Relaxed structures from a DFT study of these cases:
- a C vacancy with 3 N in place of 3 Si beside it near the interface of SiO2 on the polar faces of 4H-SiC
- a C vacancy near the interface of SiO2 on the polar faces of 4H-SiC

They can include metastable forms and reference structures, such as a clean host or a free molecule. Learned potentials proposed many of the starting structures, and made any amorphous part.

A periodic cell (C90H8N3O63Si117, charge +3), relaxed in r2SCAN:
281
Lattice="11.0972 0 0 -0.4268 11.089 0 -0.8096 0.6209 25.9901" pbc="T T T"
C 4.053 4.637 0.52
C 3.161 7.631 0.641
C 4.928 1.634 0.66
C 0.964 5.307 0.748
C 6.149 6.867 0.719
C 8.268 9.032 0.716
C 10.842 0.117 0.778
C 7.954 1.046 0.753
C 1.876 2.386 0.78
C 10.004 3.055 0.806
C 7.026 3.896 0.8
C 9.178 6.074 0.835
C 0.175 8.293 0.829
C 5.298 9.818 0.801
C 2.308 10.565 0.776
Si 3.62 2.901 1.23
Si 2.748 5.858 1.173
Si 5.728 5.136 1.298
Si 4.869 8.086 1.339
Si 7.028 10.324 1.272
Si 1.448 0.664 1.385
Si 6.588 2.179 1.351
Si 0.595 3.583 1.392
Si 8.732 4.324 1.4
Si 7.844 7.327 1.361
Si 1.888 8.823 1.35
Si 9.973 9.506 1.385
Si 4.025 11.045 1.363
Si 9.628 1.368 1.504
Si -0.232 6.59 1.453
C 3.611 2.901 3.182
C 5.721 5.117 3.219
C 2.745 5.849 3.155
C 4.871 8.074 3.242
C 7.027 10.314 3.211
C 1.457 0.671 3.283
C 6.588 2.156 3.257
C 0.61 3.611 3.291
C 8.728 4.364 3.29
C -0.227 6.575 3.321
C 7.866 7.323 3.262
C 1.895 8.809 3.259
C 9.992 9.527 3.287
C 4.027 11.037 3.261
C 9.595 1.391 3.357
Si 3.172 1.18 3.847
Si 5.303 3.395 3.836
Si 2.331 4.132 3.82
Si 4.443 6.344 3.84
Si 6.584 8.577 3.849
Si 6.166 0.429 3.853
Si 0.203 1.897 3.937
Si 8.296 2.639 3.892
Si 10.437 4.847 3.91
Si 7.428 5.599 3.871
Si 1.49 7.077 3.868
Si 9.573 7.808 3.903
Si 3.597 9.305 3.867
Si 0.61 10.031 3.895
Si 8.715 10.754 3.913
C 6.162 0.421 5.768
C 3.174 1.173 5.778
C 0.195 1.897 5.84
C 8.298 2.639 5.796
C 5.305 3.386 5.766
C 2.331 4.133 5.762
C 10.436 4.849 5.813
C 7.43 5.597 5.789
C 4.452 6.344 5.774
C 1.488 7.078 5.786
C 9.575 7.811 5.8
C 6.58 8.575 5.771
C 3.597 9.299 5.787
C 0.614 10.038 5.819
C 8.708 10.76 5.815
Si 6.589 2.144 6.333
Si 3.599 2.899 6.336
Si 4.029 11.018 6.344
Si 1.478 0.673 6.431
Si 9.567 1.394 6.411
Si 0.633 3.629 6.401
Si 8.717 4.367 6.402
Si 5.723 5.111 6.397
Si 2.759 5.851 6.403
Si -0.226 6.585 6.39
Si 7.855 7.336 6.383
Si 4.882 8.072 6.398
Si 1.897 8.803 6.417
Si 9.996 9.535 6.419
Si 7.001 10.284 6.424
C 9.56 1.4 8.303
C 6.582 2.131 8.269
C 3.605 2.88 8.32
C 0.655 3.629 8.318
C 8.718 4.355 8.305
C 5.714 5.089 8.333
C 2.754 5.832 8.325
C -0.225 6.59 8.279
C 7.844 7.343 8.27
C 4.875 8.077 8.314
C 1.905 8.809 8.332
C 9.995 9.548 8.315
C 4.027 11.018 8.305
C 1.494 0.682 8.39
C 6.983 10.304 8.355
Si 4.891 1.642 8.616
Si 1.925 2.422 8.94
Si 10.038 3.11 8.881
Si 6.992 3.826 8.907
Si 1.038 5.367 8.935
Si 9.145 6.131 8.853
Si 6.151 6.833 8.917
Si 3.182 7.561 8.946
Si 0.18 8.314 8.926
Si 8.27 9.064 8.929
Si -0.677 11.273 8.932
Si 7.853 0.945 8.973
Si 4.002 4.588 8.963
Si 5.274 9.798 8.988
Si 2.363 10.518 8.98
C 10.095 3.101 10.747
C 9.132 6.147 10.704
C 7.005 3.649 10.801
C 6.125 6.773 10.805
C 0.166 8.32 10.818
C 8.213 9.12 10.822
C -0.619 11.317 10.815
C 7.791 1.113 10.925
N 2.062 2.541 10.933
C 3.917 4.384 10.921
C 1.031 5.355 10.851
C 3.179 7.534 10.854
C 5.111 9.856 10.941
C 2.521 10.516 10.919
Si 8.751 4.367 11.138
Si 1.552 0.669 11.437
Si 5.753 4.993 11.421
Si -0.291 6.588 11.438
Si 7.837 7.32 11.425
Si 9.983 9.575 11.428
Si 9.598 1.46 11.514
N 6.858 2.252 11.49
Si 0.576 3.689 11.519
Si 2.708 5.85 11.519
Si 4.87 8.037 11.519
Si 1.881 8.778 11.465
Si 6.907 10.382 11.485
C 3.284 3.219 11.626
N 3.934 10.714 11.564
C 8.743 4.369 12.852
C 6.65 2.209 13.046
C 3.531 2.932 13.071
C 3.99 10.931 13.118
C 1.442 0.698 13.231
C 5.808 5.102 13.249
C -0.304 6.549 13.332
C 7.877 7.29 13.309
C 1.853 8.79 13.315
C 9.993 9.583 13.283
C 7.003 10.298 13.342
C 0.548 3.639 13.419
C 2.766 5.872 13.393
C 4.907 8.048 13.438
C 9.581 1.476 13.467
Si 5.324 3.406 13.73
Si 6.137 0.469 13.776
Si 3.152 1.136 13.762
Si 7.621 5.459 13.822
Si 8.341 2.903 13.881
Si 10.165 4.822 13.907
Si 9.572 7.839 13.876
Si 0.6 10.053 13.889
Si 0.222 1.888 14.027
Si 4.552 6.296 13.95
Si 1.386 7.091 13.954
Si 6.647 8.548 14.005
Si 3.535 9.2 14.036
Si 8.706 10.803 13.959
Si 2.182 4.246 14.054
C 8.672 4.417 15.178
O 5.954 0.646 15.38
O 3.045 1.064 15.403
O 5.352 3.479 15.375
H 1.225 7.146 15.4
O 4.819 6.075 15.544
O 9.539 7.979 15.494
O 0.721 10.267 15.508
O 7 8.591 15.618
O 3.319 8.944 15.645
O 8.724 10.555 15.576
O 0.531 1.704 15.652
O 1.98 4.432 15.658
Si 1.655 0.585 16.181
Si 8.498 9.047 16.166
H 8.632 4.444 16.264
Si 5.174 4.74 16.421
Si 6.175 0.795 17.004
O 2.504 6.692 17.042
H 10.45 1.774 17.141
Si 2.423 5.083 17.115
Si 3.079 8.216 17.115
O 7.441 1.779 17.221
O 3.882 4.431 17.33
O 6.321 5.051 17.497
O 6.012 10.4 17.621
O 4.865 1.489 17.672
O 8.836 9.009 17.709
O 4.539 8.168 17.766
O 1.384 11.504 17.764
O 9.986 1.451 17.921
O 2.037 9.043 18.024
Si 8.587 2.124 18.335
O 1.523 4.567 18.338
O 8.761 3.747 18.439
Si 5.619 9.092 18.527
O 8.989 6.478 18.619
Si 8.443 7.984 18.904
O 6.827 8.088 18.9
Si 1.51 10.305 18.91
Si 4.55 2.201 19.114
Si 5.914 4.986 19.125
O 2.988 2.581 19.273
O 5.483 3.463 19.398
Si 8.735 5.064 19.401
H 4.872 5.946 19.472
O 0.079 10.072 19.607
O 8.116 1.442 19.725
Si 1.885 3.679 19.677
O 4.986 9.607 19.901
O 7.243 5.234 20.004
O 2.568 10.59 20.113
O 4.984 1.145 20.239
O 0.52 2.975 20.185
O 9.091 8.563 20.248
O 9.803 4.857 20.585
Si 4.113 10.741 20.627
Si -0.988 9.705 20.78
O 2.427 4.634 20.893
Si 8.642 1.159 21.233
Si -0.536 3.592 21.27
O 9.233 10.981 21.253
O 9.49 2.471 21.69
O 1.054 6.697 21.762
O -0.206 9.042 22.039
O 7.339 0.921 22.187
Si 1.631 5.237 22.182
O 4.54 10.638 22.185
O 0.376 4.217 22.48
Si 0.199 7.657 22.747
Si 5.619 11.505 23.049
O 9.97 6.824 23.22
O 2.508 5.48 23.527
O 5.194 1.537 23.82
O 1.141 7.94 24.047
O 8.823 4.485 24.129
O 9.751 2.044 24.329
O 4.145 3.703 24.253
O 5.069 5.998 24.33
O 3.935 8.198 24.289
O 6.68 8.241 24.304
O 6.158 10.652 24.305
O 2.603 1.61 24.394
O 2.396 10.138 24.359
O 8.708 10.378 24.352
O -0.008 11.246 24.35
Si 9.592 5.901 24.483
Si 3.673 5.173 24.608
Si 4.077 2.2 24.747
Si 5.315 7.52 24.829
Si 2.437 8.577 24.767
Si 7.312 9.673 24.839
Si 1.492 11.335 24.912
Si 9.622 11.636 24.89
Si 8.787 3.136 25.054
O 7.432 2.153 25.349
O -0.096 5.67 25.311
O 8.564 6.792 25.383
H 0.981 3.018 25.674
H 6.248 4.506 25.694
H -0.656 8.862 25.723
H 4.458 10.448 25.697

A periodic cell (C90H8N3O63Si117, charge +3), relaxed in r2SCAN:
281
Lattice="11.0972 0 0 -0.4268 11.089 0 -0.8096 0.6209 25.9901" pbc="T T T"
C 4.045 4.613 0.523
C 3.155 7.606 0.64
C 4.92 1.612 0.663
C 0.957 5.283 0.747
C 6.141 6.842 0.72
C 8.257 9.012 0.709
C 10.835 0.096 0.775
C 7.946 1.024 0.754
C 1.87 2.362 0.782
C 9.998 3.031 0.804
C 7.017 3.872 0.802
C 9.171 6.051 0.833
C 0.167 8.27 0.826
C 5.291 9.795 0.8
C 2.302 10.541 0.777
Si 3.613 2.877 1.235
Si 2.74 5.834 1.175
Si 5.72 5.111 1.302
Si 4.862 8.063 1.339
Si 1.881 8.797 1.35
Si 7.02 10.302 1.275
Si 1.441 0.64 1.387
Si 6.579 2.156 1.357
Si 0.588 3.56 1.394
Si 8.724 4.3 1.399
Si 7.837 7.304 1.357
Si 9.964 9.483 1.38
Si 4.018 11.022 1.366
Si 9.62 1.346 1.504
Si -0.239 6.566 1.452
C 3.603 2.876 3.189
C 5.711 5.09 3.224
C 2.737 5.821 3.156
C 4.863 8.048 3.242
C 7.018 10.289 3.213
C 1.449 0.645 3.284
C 6.578 2.132 3.263
C 0.601 3.586 3.292
C 8.719 4.337 3.289
C -0.234 6.549 3.319
C 7.859 7.298 3.259
C 1.889 8.78 3.257
C 9.982 9.501 3.281
C 4.019 11.013 3.265
C 9.584 1.366 3.356
Si 5.292 3.368 3.849
Si 2.322 4.105 3.827
Si 4.434 6.319 3.84
Si 6.576 8.55 3.849
Si 6.159 0.406 3.861
Si 3.163 1.156 3.855
Si 0.191 1.871 3.939
Si 8.285 2.613 3.898
Si 10.427 4.822 3.909
Si 7.419 5.573 3.87
Si 1.484 7.047 3.869
Si 9.566 7.782 3.9
Si 3.59 9.28 3.867
Si 0.602 10.001 3.89
Si 8.708 10.729 3.912
C 6.156 0.398 5.78
C 3.162 1.149 5.787
C 0.18 1.867 5.837
C 8.283 2.612 5.805
C 5.29 3.36 5.788
C 2.317 4.104 5.773
C 10.421 4.824 5.805
C 7.418 5.57 5.787
C 4.441 6.319 5.773
C 1.484 7.043 5.793
C 9.569 7.781 5.797
C 6.574 8.546 5.771
C 3.591 9.273 5.784
C 0.607 10.001 5.803
C 8.702 10.732 5.814
Si 4.019 10.992 6.347
Si 1.46 0.633 6.426
Si 9.555 1.366 6.419
Si 6.578 2.12 6.359
Si 3.579 2.873 6.364
Si 0.61 3.601 6.406
Si 8.707 4.342 6.402
Si 5.71 5.091 6.396
Si 2.756 5.816 6.412
Si -0.233 6.553 6.392
Si 7.85 7.304 6.38
Si 4.874 8.047 6.395
Si 1.891 8.773 6.412
Si 9.992 9.505 6.411
Si 6.997 10.255 6.425
C 1.469 0.631 8.343
C 9.54 1.369 8.315
C 6.567 2.114 8.326
C 0.619 3.602 8.3
C 8.702 4.334 8.301
C 5.705 5.082 8.334
C -0.223 6.557 8.283
C 7.846 7.306 8.269
C 4.869 8.052 8.312
C 1.906 8.775 8.322
C 9.993 9.513 8.304
C 4.02 10.992 8.298
C 3.566 2.852 8.383
C 2.763 5.795 8.356
C 6.982 10.266 8.352
Si 4.862 1.616 8.633
Si 10.008 3.086 8.896
Si 6.982 3.839 8.908
Si 1.038 5.321 8.936
Si 9.149 6.092 8.859
Si 6.151 6.828 8.923
Si 0.184 8.285 8.917
Si 8.281 9.022 8.913
Si -0.692 11.238 8.933
Si 7.845 0.896 8.995
Si 1.836 2.357 8.974
Si 4.026 4.557 8.973
Si 3.181 7.537 8.952
Si 5.271 9.773 8.977
Si 2.345 10.497 8.959
N 1.699 2.342 10.74
C 9.157 6.098 10.717
C 10.024 3.082 10.768
C 6.961 3.842 10.794
C 1.063 5.298 10.849
C 6.155 6.866 10.824
C 0.19 8.294 10.806
C 8.272 9.025 10.8
C -0.66 11.257 10.822
C 7.837 0.879 10.947
C 3.19 7.522 10.864
C 5.122 9.835 10.922
C 2.5 10.512 10.885
C 4.066 4.481 11.079
Si 8.747 4.344 11.196
Si 1.505 0.701 11.373
Si 0.612 3.573 11.448
Si -0.25 6.559 11.417
Si 7.9 7.305 11.421
Si 1.897 8.789 11.446
Si 10.003 9.546 11.415
Si 9.583 1.423 11.53
Si 5.877 5.179 11.524
Si 4.869 8.065 11.524
Si 6.987 10.212 11.461
N 3.942 10.746 11.512
Si 2.702 5.868 11.559
N 6.478 2.807 11.725
C 6.844 1.587 11.848
C 3.878 3.54 12.049
C 8.768 4.384 12.925
C 4.006 10.95 13.053
C 1.482 0.757 13.202
C 3.721 3.002 13.261
C -0.243 6.583 13.301
C 7.959 7.347 13.301
C 1.887 8.827 13.299
C 10.04 9.62 13.275
C 7.053 10.248 13.325
C 0.613 3.645 13.401
C 5.943 5.197 13.373
C 2.8 5.91 13.431
C 4.94 8.076 13.441
C 9.54 1.516 13.519
Si 6.177 0.435 13.568
Si 3.211 1.154 13.76
Si 10.27 4.871 13.883
Si 7.764 5.583 13.888
Si 9.649 7.882 13.865
Si 0.646 10.105 13.866
Si 0.241 1.921 14.025
Si 4.594 6.345 14.007
Si 1.423 7.139 13.95
Si 6.693 8.546 14.015
Si 3.562 9.231 14.018
Si 8.731 10.811 13.969
Si 8.401 3.06 14.145
Si 5.905 3.504 14.09
Si 2.214 4.293 14.099
O 6.01 0.805 15.184
C 8.905 4.621 15.263
O 3.076 1.064 15.396
H 1.22 7.209 15.388
O 9.609 7.989 15.486
O 0.738 10.302 15.491
O 0.559 1.741 15.649
O 4.796 6.247 15.616
O 7.054 8.546 15.627
O 3.33 9.008 15.631
O 8.737 10.546 15.58
O 5.55 3.729 15.669
O 2.004 4.47 15.699
Si 1.67 0.615 16.172
Si 8.549 9.033 16.164
H 8.942 4.732 16.342
Si 5.197 5.019 16.607
Si 6.192 0.856 16.858
O 2.425 6.783 17.043
O 7.49 1.782 17.14
Si 2.391 5.175 17.15
Si 3.063 8.282 17.101
H 10.485 1.873 17.161
O 3.877 4.631 17.437
O 5.968 10.428 17.427
O 4.907 1.546 17.584
O 6.279 5.433 17.705
O 8.892 9.009 17.704
O 1.798 0.473 17.76
O 4.523 8.195 17.754
O 10.008 1.549 17.933
O 2.045 9.124 18.016
Si 8.571 2.156 18.315
O 1.484 4.625 18.351
Si 5.615 9.17 18.432
O 8.66 3.784 18.451
O 8.941 6.493 18.64
Si 8.435 8.017 18.902
O 6.827 8.191 18.86
Si 1.506 10.37 18.911
Si 4.593 2.272 19.026
O 3.032 2.662 19.181
O 5.552 3.523 19.292
Si 5.919 5.091 19.302
Si 8.722 5.083 19.438
O 0.085 10.105 19.619
O 8.107 1.432 19.689
Si 1.905 3.708 19.656
H 4.856 5.942 19.827
O 5.005 9.748 19.787
O 2.57 10.674 20.1
O 4.991 1.24 20.184
O 0.572 2.955 20.178
O 7.278 5.259 20.157
O 9.087 8.584 20.247
O 9.869 4.854 20.537
Si 4.126 10.835 20.569
Si -0.987 9.718 20.784
O 2.446 4.645 20.887
Si 8.639 1.171 21.205
Si -0.501 3.582 21.242
O 9.229 10.993 21.251
O 9.496 2.483 21.642
O 1.052 6.694 21.761
O -0.213 9.037 22.038
O 4.554 10.689 22.121
O 7.343 0.955 22.173
Si 1.64 5.237 22.178
O 0.392 4.204 22.465
Si 0.191 7.648 22.746
Si 5.627 11.517 23.03
O 9.966 6.805 23.216
O 2.509 5.479 23.527
O 5.197 1.525 23.829
O 1.129 7.928 24.047
O 8.823 4.462 24.125
O 4.124 3.682 24.249
O 9.74 2.019 24.316
O 5.066 5.972 24.334
O 3.929 8.172 24.286
O 6.672 8.217 24.306
O 8.704 10.354 24.349
O 6.158 10.626 24.261
O -0.012 11.225 24.349
O 2.6 1.584 24.394
O 2.396 10.117 24.36
Si 9.59 5.88 24.48
Si 3.666 5.154 24.612
Si 4.07 2.18 24.751
Si 5.308 7.495 24.832
Si 2.431 8.554 24.768
Si 7.303 9.654 24.829
Si 1.487 11.31 24.914
Si 9.617 11.614 24.887
Si 8.783 3.113 25.051
O 7.428 2.128 25.349
O -0.099 5.649 25.308
O 8.558 6.767 25.381
H 0.977 2.995 25.676
H 6.236 4.481 25.696
H -0.662 8.838 25.72
H 4.452 10.428 25.695

A periodic cell (C90H8N3O63Si117, charge +2, net moment 1 μB), relaxed in r2SCAN:
281
Lattice="11.0972 0 0 -0.4268 11.089 0 -0.8096 0.6209 25.9901" pbc="T T T"
C 4.04 4.641 0.518
C 3.148 7.634 0.642
C 4.915 1.637 0.658
C 0.951 5.311 0.744
C 6.135 6.871 0.721
C 8.253 9.038 0.718
C 10.829 0.122 0.778
C 7.938 1.052 0.751
C 1.863 2.39 0.776
C 9.989 3.061 0.802
C 7.009 3.898 0.8
C 9.163 6.078 0.83
C 0.16 8.298 0.824
C 5.283 9.822 0.801
C 2.295 10.569 0.774
Si 3.606 2.903 1.236
Si 2.735 5.862 1.177
Si 5.714 5.139 1.306
Si 4.854 8.091 1.345
Si 7.011 10.331 1.279
Si 1.436 0.669 1.389
Si 6.572 2.182 1.36
Si 0.582 3.588 1.392
Si 8.715 4.328 1.4
Si -0.247 6.594 1.45
Si 7.83 7.331 1.364
Si 1.874 8.827 1.353
Si 9.959 9.51 1.387
Si 4.011 11.049 1.37
Si 9.611 1.374 1.504
C 3.596 2.904 3.181
C 5.703 5.119 3.22
C 2.73 5.851 3.15
C 4.854 8.078 3.244
C 7.007 10.32 3.213
C 1.442 0.676 3.28
C 9.575 1.395 3.35
C 6.568 2.157 3.258
C 0.593 3.616 3.282
C 8.708 4.366 3.285
C -0.245 6.578 3.313
C 7.849 7.326 3.26
C 1.879 8.812 3.255
C 9.973 9.53 3.281
C 4.008 11.041 3.261
Si 2.315 4.133 3.826
Si 4.427 6.347 3.845
Si 6.142 0.433 3.873
Si 3.158 1.184 3.864
Si 0.182 1.902 3.932
Si 8.272 2.64 3.9
Si 5.285 3.395 3.85
Si 10.417 4.85 3.906
Si 7.41 5.601 3.873
Si 1.474 7.077 3.864
Si 9.556 7.812 3.9
Si 6.567 8.582 3.853
Si 3.581 9.312 3.877
Si 0.593 10.034 3.893
Si 8.697 10.759 3.913
C 6.133 0.42 5.784
C 3.155 1.179 5.786
C 0.168 1.904 5.821
C 8.265 2.639 5.792
C 5.286 3.387 5.768
C 2.316 4.132 5.753
C 10.41 4.852 5.799
C 7.41 5.6 5.787
C 4.436 6.349 5.778
C 1.469 7.074 5.777
C 9.556 7.814 5.793
C 6.564 8.579 5.771
C 3.579 9.306 5.786
C 0.594 10.039 5.803
C 8.689 10.764 5.809
Si 1.451 0.682 6.42
Si 9.543 1.404 6.405
Si 6.555 2.14 6.379
Si 3.587 2.9 6.38
Si 0.612 3.634 6.393
Si 8.693 4.362 6.399
Si 5.704 5.104 6.398
Si 2.741 5.845 6.397
Si -0.247 6.582 6.382
Si 7.837 7.338 6.381
Si 4.864 8.083 6.397
Si 1.878 8.802 6.401
Si 9.979 9.54 6.411
Si 6.981 10.293 6.426
Si 3.999 11.027 6.404
C 1.45 0.697 8.333
C 9.532 1.407 8.29
C 6.539 2.118 8.275
C 3.591 2.895 8.303
C 0.626 3.638 8.284
C 8.689 4.353 8.298
C 5.7 5.088 8.345
C 2.743 5.837 8.329
C -0.247 6.586 8.266
C 7.83 7.344 8.268
C 4.868 8.086 8.321
C 1.875 8.796 8.304
C 9.976 9.55 8.304
C 3.969 11.016 8.338
C 6.968 10.309 8.357
Si 9.128 6.12 8.845
Si 4.842 1.644 8.906
Si 1.91 2.434 8.949
Si 10.022 3.116 8.868
Si 6.97 3.795 8.909
Si 3.989 4.582 8.932
Si 1.018 5.358 8.92
Si 6.141 6.833 8.91
Si 3.168 7.575 8.926
Si 0.157 8.306 8.91
Si 8.258 9.066 8.919
Si 2.263 10.518 8.943
Si -0.704 11.287 8.916
Si 7.826 0.963 8.971
Si 5.253 9.824 8.972
C 10.067 3.116 10.729
C 9.129 6.135 10.696
N 2.099 10.461 10.709
C 6.975 3.637 10.81
C 1.04 5.359 10.831
C 6.126 6.759 10.802
C 3.183 7.576 10.831
C 0.155 8.3 10.803
C 8.239 9.097 10.819
C -0.681 11.325 10.801
C 7.801 1.112 10.939
C 2.058 2.514 10.887
N 3.914 4.504 10.902
C 5.199 9.846 10.972
Si 8.737 4.356 11.13
Si 1.506 0.689 11.355
Si 5.762 4.984 11.406
Si -0.284 6.575 11.418
Si 7.853 7.307 11.42
Si 1.859 8.83 11.389
Si 10.001 9.578 11.409
Si 9.596 1.473 11.491
N 6.892 2.234 11.538
Si 0.608 3.646 11.476
Si 2.713 5.864 11.476
Si 4.886 8.012 11.524
Si 7.021 10.381 11.498
C 3.319 3.136 11.572
C 4.425 10.755 11.756
C 8.765 4.372 12.847
C 6.707 2.215 13.089
C 3.565 2.964 13.116
C 4.105 10.945 13.142
C 1.503 0.668 13.181
C 5.812 5.086 13.23
C 2.794 5.873 13.345
C -0.275 6.554 13.315
C 7.903 7.285 13.306
C 1.905 8.827 13.252
C 10.033 9.578 13.272
C 0.57 3.646 13.402
C 4.944 8.037 13.435
C 7.06 10.296 13.353
C 9.625 1.477 13.456
Si 3.204 1.167 13.718
Si 5.344 3.389 13.742
Si 6.262 0.502 13.843
Si 7.646 5.45 13.813
Si 8.392 2.907 13.89
Si 10.207 4.818 13.884
Si 4.565 6.279 13.93
Si 1.431 7.103 13.888
Si 9.608 7.836 13.865
Si 0.646 10.061 13.859
Si 0.281 1.89 13.979
Si 2.242 4.212 14.006
Si 6.687 8.54 14.004
Si 3.579 9.178 14.023
Si 8.773 10.806 13.958
C 8.711 4.428 15.174
H 1.31 7.196 15.336
O 6.038 0.647 15.431
O 3.095 1.029 15.365
O 5.411 3.486 15.39
O 4.833 6.072 15.529
O 9.566 7.974 15.486
O 0.761 10.246 15.487
O 0.581 1.689 15.614
O 2.017 4.461 15.619
O 7.027 8.598 15.621
O 3.343 8.942 15.629
O 8.772 10.555 15.578
Si 1.699 0.571 16.141
Si 8.533 9.046 16.157
H 8.676 4.464 16.258
Si 5.197 4.747 16.417
Si 6.218 0.814 17.049
O 2.523 6.7 17.037
H 10.476 1.765 17.116
Si 2.441 5.086 17.077
Si 3.1 8.219 17.102
O 7.475 1.804 17.257
O 3.901 4.44 17.325
O 6.333 5.073 17.506
O 4.893 1.508 17.683
O 8.854 9.008 17.705
O 6.048 10.421 17.669
O 1.415 11.503 17.733
O 4.564 8.188 17.753
O 10.03 1.477 17.921
O 2.063 9.047 18.02
O 1.54 4.572 18.308
Si 8.635 2.143 18.351
O 8.795 3.765 18.465
Si 5.633 9.099 18.541
O 9.007 6.491 18.638
Si 8.458 7.998 18.908
O 6.843 8.097 18.916
Si 1.529 10.317 18.889
Si 4.56 2.219 19.121
Si 5.921 5.005 19.128
O 2.995 2.59 19.276
O 5.485 3.485 19.413
Si 8.747 5.081 19.422
H 4.883 5.968 19.478
O 0.099 10.087 19.599
O 8.16 1.452 19.736
Si 1.891 3.7 19.656
O 4.982 9.602 19.912
O 7.25 5.248 20.012
O 2.58 10.611 20.1
O 5 1.156 20.238
O 0.523 3.005 20.171
O 9.106 8.588 20.246
O 9.805 4.878 20.617
Si 4.121 10.753 20.625
Si -0.964 9.72 20.778
O 2.432 4.657 20.873
Si 8.666 1.168 21.249
Si -0.521 3.607 21.276
O 9.263 10.995 21.267
O 9.512 2.481 21.702
O 1.05 6.703 21.757
O -0.189 9.048 22.034
O 7.352 0.929 22.189
Si 1.645 5.25 22.174
O 4.547 10.653 22.183
O 0.401 4.219 22.481
Si 0.197 7.658 22.748
Si 5.623 11.522 23.051
O 9.963 6.829 23.214
O 2.521 5.499 23.515
O 5.191 1.555 23.811
O 1.135 7.935 24.048
O 8.82 4.487 24.12
O 4.127 3.707 24.25
O 9.734 2.046 24.328
O 5.065 6.002 24.332
O 3.924 8.2 24.288
O 6.664 8.253 24.303
O 6.153 10.665 24.305
O -0.019 11.257 24.348
O 2.601 1.605 24.387
O 2.378 10.137 24.355
O 8.699 10.38 24.352
Si 9.582 5.906 24.48
Si 3.669 5.179 24.614
Si 4.069 2.204 24.75
Si 5.304 7.524 24.836
Si 2.427 8.578 24.774
Si 7.301 9.68 24.846
Si 1.481 11.337 24.915
Si 9.612 11.641 24.896
Si 8.773 3.141 25.055
O 7.415 2.162 25.344
O -0.106 5.68 25.304
O 8.546 6.791 25.375
H 0.97 3.021 25.67
H 6.227 4.506 25.695
H -0.67 8.87 25.718
H 4.442 10.452 25.698
